Relaxed surfaces of Pt2Al3 (P-3m1)

Miller indices refer to the conventional cell with roughly a = 4.2 Å, c = 5.2 Å. A slab's termination, or an adsorbate's site, needn't be the most stable one. Unless it was free, the lattice is the bulk crystal's, which may come from another functional.

A (01-11) slab (18 Al and 12 Pt atoms), relaxed in HSE06+D4 with the first 18 atoms held:
30
Lattice="2.1055 6.3421 0 -8.422 0 0 0 0 22.059" pbc="T T F"
Al -6.317 3.67 6.206
Al -2.106 3.67 6.206
Pt -4.211 5.016 6.449
Pt 0 5.016 6.449
Al -4.211 0.121 6.649
Al 0 0.121 6.649
Pt -6.317 1.449 7.311
Pt -2.106 1.449 7.311
Al -4.211 2.877 7.751
Al 0 2.877 7.751
Al -4.211 5.58 8.882
Al 0 5.58 8.882
Pt -4.211 0.682 9.291
Pt 0 0.682 9.291
Al -6.317 2.097 9.779
Al -2.106 2.097 9.779
Pt -4.211 3.512 10.268
Pt 0 3.512 10.268
Al -6.317 4.95 10.641
Al -2.106 4.95 10.641
Al -4.212 1.322 11.763
Al -0.001 1.322 11.763
Pt -6.315 2.763 12.208
Pt -2.104 2.763 12.208
Al -4.208 4.049 12.881
Al 0.003 4.049 12.881
Pt -6.312 5.516 13.064
Pt -2.101 5.516 13.064
Al -6.315 0.532 13.268
Al -2.104 0.532 13.268

A (01-11) slab with CO added as an adsorbate (18 Al, 1 C, 1 O and 12 Pt atoms), relaxed in HSE06+D4 with the first 18 atoms held:
32
Lattice="2.1055 6.3421 0 -8.422 0 0 0 0 22.059" pbc="T T F"
Al -6.317 3.67 6.206
Al -2.106 3.67 6.206
Pt -4.211 5.016 6.449
Pt 0 5.016 6.449
Al -4.211 0.121 6.649
Al 0 0.121 6.649
Pt -6.317 1.449 7.311
Pt -2.106 1.449 7.311
Al -4.211 2.877 7.751
Al 0 2.877 7.751
Al -4.211 5.58 8.882
Al 0 5.58 8.882
Pt -4.211 0.682 9.291
Pt 0 0.682 9.291
Al -6.317 2.097 9.779
Al -2.106 2.097 9.779
Pt -4.211 3.512 10.268
Pt 0 3.512 10.268
Al -2.106 4.934 10.604
Al -6.31 4.995 10.757
Al -4.208 1.321 11.761
Al -0.009 1.291 11.778
Pt -6.326 2.753 12.184
Pt -2.101 2.75 12.221
Al -4.219 4.071 12.803
Al 0.007 4.056 12.823
Pt -2.099 5.497 13.032
Al -6.285 0.548 13.238
Al -2.129 0.543 13.257
Pt -6.31 5.532 13.357
C -6.321 5.292 15.268
O -6.315 5.151 16.396
